Relaxed structures from a DFT study of the reaction Ge2H6(g) → GeH3* + GeH3* (dissociative adsorption; GeH3 goes to the Si rest atom and GeH3 to the Si adatom) at an adatom and the nearest rest atom (bare Si and bare Si) on clean Si(111)-2×2 with adatoms

They can include metastable forms and reference structures, such as a clean host or a free molecule. Learned potentials proposed many of the starting structures, and made any amorphous part.

A slab (Ge2H18Si99), relaxed in r2SCAN+rVV10 with the first 36 atoms held:
119
Lattice="13.3149 0 0 6.6575 11.5311 0 0 0 30" pbc="T T F"
H 0 0 6
H 6.657 0 6
H 3.329 1.922 6
H 9.986 1.922 6
H 6.658 3.844 6
H 13.315 3.844 6
H 3.329 5.766 6
H 9.986 5.766 6
H 6.657 7.687 6
H 13.315 7.687 6
H 9.986 9.609 6
H 16.644 9.609 6
Si 0 0 7.49
Si 6.657 0 7.49
Si 3.329 1.922 7.49
Si 9.986 1.922 7.49
Si 6.658 3.844 7.49
Si 13.315 3.844 7.49
Si 3.329 5.766 7.49
Si 9.986 5.766 7.49
Si 6.657 7.687 7.49
Si 13.315 7.687 7.49
Si 9.986 9.609 7.49
Si 16.644 9.609 7.49
Si 2.219 0 8.275
Si 8.877 0 8.275
Si 5.548 1.922 8.275
Si 12.205 1.922 8.275
Si 2.219 3.844 8.275
Si 8.877 3.844 8.275
Si 5.548 5.766 8.275
Si 12.205 5.766 8.275
Si 8.877 7.687 8.275
Si 15.534 7.687 8.275
Si 5.548 9.609 8.275
Si 12.205 9.609 8.275
Si 2.215 0.006 10.636
Si 5.548 1.922 10.589
Si 12.213 1.922 10.637
Si 2.216 3.837 10.637
Si 8.873 3.85 10.636
Si 5.555 5.766 10.637
Si 12.206 5.765 10.589
Si 8.872 7.681 10.637
Si 15.53 7.694 10.637
Si 5.547 9.609 10.589
Si 12.213 9.609 10.637
Si 15.53 11.525 10.637
Si 4.45 0.021 11.393
Si 7.743 1.922 11.394
Si 4.45 3.823 11.395
Si 11.108 3.864 11.394
Si 14.401 5.765 11.394
Si 4.45 7.708 11.396
Si 11.107 7.667 11.393
Si 7.743 9.609 11.393
Si 17.765 11.51 11.394
Si 1.11 1.922 11.459
Si 7.767 5.765 11.46
Si 14.425 9.609 11.46
Si 4.476 0.067 13.746
Si 7.689 1.923 13.747
Si 4.477 3.777 13.749
Si 11.133 3.91 13.747
Si 14.348 5.766 13.747
Si 11.133 7.621 13.745
Si 4.475 7.754 13.749
Si 7.689 9.609 13.746
Si 17.791 11.464 13.747
Si 1.111 1.923 13.834
Si 7.766 5.765 13.835
Si 14.423 9.61 13.835
Si 9.986 1.921 14.172
Si 3.328 5.765 14.177
Si 9.985 9.609 14.169
Si 0.004 0.008 14.653
Si 3.322 1.922 14.657
Si 13.319 3.838 14.654
Si 6.661 3.85 14.658
Si 9.978 5.766 14.655
Si 6.661 7.681 14.656
Si 13.317 7.693 14.654
Si 16.635 9.61 14.658
Si 13.317 11.526 14.655
Si 9.984 1.928 16.446
Si 9.982 9.615 16.443
Si 16.64 5.776 16.451
Si 6.584 0.129 17.055
Si 3.478 1.924 17.06
Si 6.581 3.718 17.061
Si 13.242 3.972 17.056
Si 10.131 5.77 17.057
Si 13.239 7.567 17.053
Si 6.586 7.815 17.058
Si 16.787 9.614 17.061
Si 19.9 11.411 17.053
Si 8.93 0.098 17.572
Si 12.094 1.925 17.569
Si 8.93 3.754 17.571
Si 2.273 3.94 17.57
Si 5.436 5.769 17.574
Si 15.584 7.598 17.58
Si 8.933 7.786 17.571
Si 12.094 9.613 17.564
Si 8.931 11.44 17.569
Si 5.55 1.92 18.184
Si 12.205 5.769 18.169
Si 5.552 9.615 18.167
Si 9.985 1.924 18.85
Si 9.989 9.613 18.849
Si 16.639 5.764 18.857
H 14.303 10.281 19.844
H 13.339 8.024 20.194
H 17.302 8.742 20.8
Ge 14.066 9.179 20.882
Ge 16.172 8.44 21.78
H 16.126 6.931 22.02
H 13.151 9.753 21.959
H 16.466 9.123 23.111

A slab (Ge2H18Si99), relaxed in r2SCAN+rVV10 with the first 36 atoms held:
119
Lattice="13.3149 0 0 6.6575 11.5311 0 0 0 30" pbc="T T F"
H 0 0 6
H 6.657 0 6
H 3.329 1.922 6
H 9.986 1.922 6
H 6.658 3.844 6
H 13.315 3.844 6
H 3.329 5.766 6
H 9.986 5.766 6
H 6.657 7.687 6
H 13.315 7.687 6
H 9.986 9.609 6
H 16.644 9.609 6
Si 0 0 7.49
Si 6.657 0 7.49
Si 3.329 1.922 7.49
Si 9.986 1.922 7.49
Si 6.658 3.844 7.49
Si 13.315 3.844 7.49
Si 3.329 5.766 7.49
Si 9.986 5.766 7.49
Si 6.657 7.687 7.49
Si 13.315 7.687 7.49
Si 9.986 9.609 7.49
Si 16.644 9.609 7.49
Si 2.219 0 8.275
Si 8.877 0 8.275
Si 5.548 1.922 8.275
Si 12.205 1.922 8.275
Si 2.219 3.844 8.275
Si 8.877 3.844 8.275
Si 5.548 5.766 8.275
Si 12.205 5.766 8.275
Si 8.877 7.687 8.275
Si 15.534 7.687 8.275
Si 5.548 9.609 8.275
Si 12.205 9.609 8.275
Si 2.215 0.007 10.636
Si 5.548 1.922 10.589
Si 12.212 1.921 10.637
Si 2.215 3.837 10.636
Si 8.874 3.849 10.636
Si 5.555 5.766 10.637
Si 12.205 5.765 10.589
Si 8.872 7.681 10.636
Si 15.53 7.694 10.637
Si 5.547 9.609 10.589
Si 12.213 9.609 10.637
Si 15.53 11.525 10.637
Si 4.45 0.021 11.393
Si 7.744 1.922 11.394
Si 4.45 3.823 11.394
Si 11.108 3.863 11.396
Si 14.401 5.765 11.394
Si 4.449 7.708 11.396
Si 11.107 7.666 11.393
Si 7.743 9.609 11.394
Si 17.765 11.51 11.396
Si 1.109 1.922 11.459
Si 7.768 5.764 11.458
Si 14.425 9.609 11.46
Si 4.475 0.068 13.745
Si 7.691 1.923 13.747
Si 4.476 3.778 13.747
Si 11.133 3.91 13.75
Si 14.347 5.765 13.747
Si 11.133 7.621 13.745
Si 17.79 7.755 13.749
Si 7.689 9.61 13.747
Si 17.79 11.466 13.75
Si 14.424 1.924 13.834
Si 7.768 5.764 13.832
Si 14.424 9.61 13.835
Si 9.985 1.923 14.18
Si 3.328 5.766 14.174
Si 9.986 9.609 14.168
Si 13.318 0.009 14.655
Si 3.32 1.922 14.655
Si 13.318 3.838 14.659
Si 6.661 3.851 14.655
Si 9.979 5.766 14.656
Si 6.662 7.678 14.651
Si 13.318 7.694 14.654
Si 16.635 9.61 14.66
Si 13.317 11.526 14.653
Si 16.639 5.771 16.448
Si 9.982 9.616 16.442
Si 9.982 1.921 16.454
Si 6.588 7.81 17.05
Si 6.584 0.125 17.052
Si 3.474 1.925 17.057
Si 6.582 3.72 17.057
Si 13.241 3.972 17.063
Si 10.134 5.769 17.058
Si 13.239 7.564 17.054
Si 16.788 9.612 17.062
Si 19.899 11.41 17.056
Si 8.928 0.094 17.581
Si 12.092 1.922 17.578
Si 8.928 3.754 17.572
Si 15.589 3.941 17.574
Si 5.436 5.767 17.57
Si 15.584 7.598 17.573
Si 8.933 7.785 17.567
Si 12.092 9.61 17.562
Si 8.93 11.439 17.57
Si 5.548 1.921 18.169
Si 12.206 5.771 18.177
Si 5.557 9.605 18.159
Si 9.986 9.61 18.848
Si 9.98 1.926 18.861
Si 16.642 5.772 18.853
H 13.96 8.764 20.067
H 13.392 11.181 20.129
H 17.198 10.242 20.558
Ge 13.96 10.019 20.945
Ge 16.193 10.516 21.674
H 9.633 0.458 22.066
H 13.027 9.765 22.127
H 16.556 9.663 22.887

A slab (Ge2H18Si99), relaxed in r2SCAN+rVV10 with the first 36 atoms held:
119
Lattice="13.3149 0 0 6.6575 11.5311 0 0 0 30" pbc="T T F"
H 0 0 6
H 6.657 0 6
H 3.329 1.922 6
H 9.986 1.922 6
H 6.658 3.844 6
H 13.315 3.844 6
H 3.329 5.766 6
H 9.986 5.766 6
H 6.657 7.687 6
H 13.315 7.687 6
H 9.986 9.609 6
H 16.644 9.609 6
Si 0 0 7.49
Si 6.657 0 7.49
Si 3.329 1.922 7.49
Si 9.986 1.922 7.49
Si 6.658 3.844 7.49
Si 13.315 3.844 7.49
Si 3.329 5.766 7.49
Si 9.986 5.766 7.49
Si 6.657 7.687 7.49
Si 13.315 7.687 7.49
Si 9.986 9.609 7.49
Si 16.644 9.609 7.49
Si 2.219 0 8.275
Si 8.877 0 8.275
Si 5.548 1.922 8.275
Si 12.205 1.922 8.275
Si 2.219 3.844 8.275
Si 8.877 3.844 8.275
Si 5.548 5.766 8.275
Si 12.205 5.766 8.275
Si 8.877 7.687 8.275
Si 15.534 7.687 8.275
Si 5.548 9.609 8.275
Si 12.205 9.609 8.275
Si 2.214 0.007 10.637
Si 5.548 1.922 10.589
Si 12.213 1.923 10.637
Si 2.215 3.837 10.637
Si 8.873 3.851 10.637
Si 5.555 5.766 10.637
Si 12.205 5.766 10.589
Si 8.872 7.681 10.637
Si 15.53 7.694 10.637
Si 5.548 9.609 10.589
Si 12.212 9.61 10.637
Si 15.53 11.525 10.637
Si 4.449 0.021 11.393
Si 7.743 1.923 11.394
Si 4.45 3.823 11.394
Si 11.107 3.865 11.395
Si 14.401 5.765 11.394
Si 4.45 7.708 11.394
Si 11.107 7.667 11.394
Si 7.743 9.609 11.394
Si 17.765 11.511 11.393
Si 1.109 1.922 11.461
Si 7.767 5.766 11.461
Si 14.424 9.609 11.459
Si 4.474 0.068 13.746
Si 7.69 1.924 13.746
Si 4.476 3.778 13.748
Si 11.133 3.91 13.748
Si 14.347 5.766 13.748
Si 11.133 7.621 13.746
Si 4.476 7.754 13.747
Si 7.69 9.61 13.748
Si 17.792 11.465 13.746
Si 14.424 1.923 13.837
Si 7.766 5.766 13.837
Si 14.423 9.61 13.833
Si 9.985 1.921 14.173
Si 3.328 5.766 14.173
Si 9.986 9.609 14.172
Si 0.003 0.007 14.657
Si 3.321 1.923 14.658
Si 13.317 3.838 14.658
Si 6.66 3.851 14.658
Si 9.978 5.766 14.658
Si 6.661 7.682 14.657
Si 13.317 7.694 14.654
Si 16.635 9.61 14.652
Si 13.317 11.527 14.651
Si 9.985 1.932 16.447
Si 16.64 5.77 16.448
Si 9.98 9.615 16.447
Si 6.583 0.128 17.05
Si 3.475 1.925 17.06
Si 6.581 3.719 17.061
Si 13.24 3.973 17.062
Si 10.132 5.77 17.061
Si 13.239 7.564 17.054
Si 6.583 7.816 17.06
Si 16.789 9.613 17.051
Si 19.896 11.408 17.059
Si 8.929 0.096 17.565
Si 12.093 1.924 17.574
Si 8.929 3.753 17.573
Si 15.588 3.941 17.571
Si 5.435 5.768 17.573
Si 15.585 7.599 17.568
Si 8.931 7.786 17.572
Si 12.096 9.612 17.566
Si 8.929 11.44 17.572
Si 5.549 1.919 18.178
Si 12.205 5.771 18.178
Si 18.859 9.612 18.174
Si 9.98 1.917 18.852
Si 16.64 5.773 18.852
Si 9.991 9.613 18.851
H 14.414 9.712 19.39
Ge 14.32 9.584 20.913
H 13.526 8.318 21.218
H 17.266 8.257 21.378
H 17.321 10.737 21.416
H 13.544 10.797 21.419
Ge 16.531 9.507 21.845
H 16.437 9.484 23.368
